Relaxed point defects in C12B11N9 (Fmm2)

Each is one defect in a periodic cell, named by the atoms that it adds and removes. Nearby atoms may have rearranged, and its site needn't be the most stable one. Unless it was free, the lattice is the bulk crystal's, which may come from another functional.

One N vacancy (B44C48N35, net moment 1 μB), relaxed in r2SCAN:
127
Lattice="-5.0217 0 -8.6978 0 0 17.3956 0 13.9191 0" pbc="T T T"
N -3.766 3.478 -6.521
N -3.766 10.441 -6.521
C -3.765 0 -5.174
B -3.766 3.474 -5.072
B -3.776 6.96 -5.074
B -3.766 10.445 -5.072
N -2.511 3.481 -4.347
N -2.511 10.438 -4.347
B -3.772 0 -3.631
C -3.787 6.96 -3.524
C -2.433 0 -2.866
B -2.511 3.479 -2.897
B -2.511 10.44 -2.897
C -2.582 6.96 -2.829
N -3.766 3.474 -2.172
N -1.255 3.483 -2.172
N -3.766 10.445 -2.172
N -1.255 10.436 -2.172
C -2.453 0 -1.427
C -2.573 6.96 -1.408
C -3.689 0 -0.691
C -1.228 0 -0.719
B -3.766 3.479 -0.722
B -1.256 3.478 -0.722
C -3.798 6.96 -0.701
C -1.348 6.96 -0.69
B -3.766 10.44 -0.722
B -1.256 10.442 -0.722
N -2.511 3.478 0.003
N 0 3.47 0.002
N -2.511 10.441 0.003
N 0 10.449 0.002
C -3.693 0 0.722
C -1.228 0 0.698
C -3.798 6.96 0.712
C -1.347 6.96 0.701
C -2.451 0 1.404
C 0 0 1.407
C -2.573 6.96 1.419
B -2.511 3.48 1.451
B 0 3.473 1.452
B 0 6.96 1.466
B -2.511 10.44 1.451
B 0 10.447 1.452
N -3.766 3.482 2.177
N -1.255 3.478 2.177
N -3.766 10.438 2.177
N -1.255 10.441 2.177
C -2.482 0 2.821
C 0 0 2.822
C -2.582 6.96 2.839
N 0 6.96 2.904
C -1.256 0 3.524
C -3.787 6.96 3.535
B -3.867 0 3.556
B -3.765 3.486 3.626
B -1.256 3.474 3.626
B -1.246 6.96 3.624
B -3.765 10.433 3.626
B -1.256 10.445 3.626
N -2.511 3.481 4.351
N 0 3.474 4.351
N -2.511 10.438 4.351
N 0 10.445 4.351
C -3.81 0 5.123
B -1.25 0 5.066
B -3.775 6.96 5.084
C -1.235 6.96 5.173
C -2.589 0 5.832
N 0 0 5.787
B -2.51 3.479 5.801
B 0 3.477 5.802
B -2.51 10.44 5.801
B 0 10.443 5.802
C -2.439 6.96 5.869
C 0 6.96 5.876
N -3.767 3.483 6.526
N -1.255 3.474 6.526
N -3.767 10.436 6.526
N -1.255 10.445 6.526
B 0 0 7.231
C -2.568 0 7.271
C -2.448 6.96 7.289
C 0 6.96 7.29
C -3.794 0 7.978
C -1.333 0 8.007
B -3.766 3.478 7.976
B -1.256 3.479 7.976
C -3.674 6.96 8.007
C -1.224 6.96 7.996
B -3.766 10.442 7.976
B -1.256 10.44 7.976
N -2.511 3.478 8.7
N 0 3.487 8.7
N -2.511 10.441 8.7
N 0 10.432 8.7
C -3.794 0 9.396
C -1.329 0 9.42
C -3.674 6.96 9.399
C -1.224 6.96 9.409
C -2.571 0 10.102
B -2.511 3.48 10.149
B 0 3.485 10.149
C -2.448 6.96 10.116
C 0 6.96 10.116
B -2.511 10.44 10.149
B 0 10.434 10.149
B 0 0 10.25
N -1.255 3.482 10.874
N -1.255 10.438 10.874
C -2.54 0 11.518
C -2.439 6.96 11.537
C 0 6.96 11.53
C -1.235 6.96 12.232
B -1.155 0 12.253
B -1.256 3.486 12.324
B -1.256 10.433 12.324
N 0 3.488 13.049
N 0 10.431 13.049
C -1.211 0 13.821
B -1.246 6.96 13.782
B 0 3.482 14.499
N 0 6.96 14.501
B 0 10.437 14.499
C 0 0 14.556
B 0 6.96 15.94
C 0 0 15.968
